Relaxed surfaces of ZrC3Be4 (R-3m)

Miller indices refer to the conventional cell with roughly a = 3.2 Å, c = 22.8 Å. A slab's termination, or an adsorbate's site, needn't be the most stable one. Unless it was free, the lattice is the bulk crystal's, which may come from another functional.

A (10-14) slab (20 Be, 15 C and 5 Zr atoms), relaxed in r2SCAN:
40
Lattice="3.1661 0 0 0 8.5901 0 0 0 26.5208" pbc="T T F"
Be 0 3.647 7.768
Be 1.583 1.035 7.972
C 1.583 4.537 8.053
Zr 0 6.184 8.263
C 0 1.953 8.38
C 1.583 7.911 8.503
Be 1.583 2.889 8.914
Be 0 0.209 9.071
Be 1.583 4.822 9.989
Be 0 2.168 10.255
C 0 5.735 10.494
C 1.583 3.133 10.813
Zr 1.583 7.438 10.755
C 0 0.501 11.018
Be 0 4.072 11.349
Be 1.583 1.43 11.595
Be 0 5.997 12.46
Be 1.583 3.349 12.702
C 1.583 6.901 13.019
Zr 0 0 13.26
C 0 4.295 13.26
C 1.583 1.69 13.501
Be 1.583 5.241 13.819
Be 0 2.593 14.06
Be 1.583 7.16 14.926
Be 0 4.518 15.172
C 0 8.089 15.503
C 1.583 5.458 15.708
Zr 1.583 1.152 15.766
C 0 2.855 16.027
Be 0 6.422 16.266
Be 1.583 3.768 16.532
Be 0 8.381 17.45
Be 1.583 5.701 17.607
C 1.583 0.679 18.017
C 0 6.637 18.141
Zr 0 2.406 18.258
C 1.583 4.053 18.468
Be 1.583 7.555 18.549
Be 0 4.943 18.753

A (0001) slab (8 Be, 6 C and 2 Zr atoms), relaxed in r2SCAN with the first 6 atoms held:
16
Lattice="3.1661 0 0 -1.583 2.7419 0 0 0 29.2896" pbc="T T F"
Zr 0 0 12.005
C 0 1.828 13.436
Be 1.583 0.914 14.016
Be 0 1.828 15.273
C 1.583 0.914 15.891
Be 0 0 16.509
Be 0 0 7.648
C 0 1.828 8.079
Be 1.583 0.914 8.713
Be 0 1.828 10
C 1.583 0.914 10.57
Be 1.583 0.914 17.768
C 0 0 18.346
Zr 0 1.828 19.78
C 1.583 0.914 21.22
Be 0 0 21.673
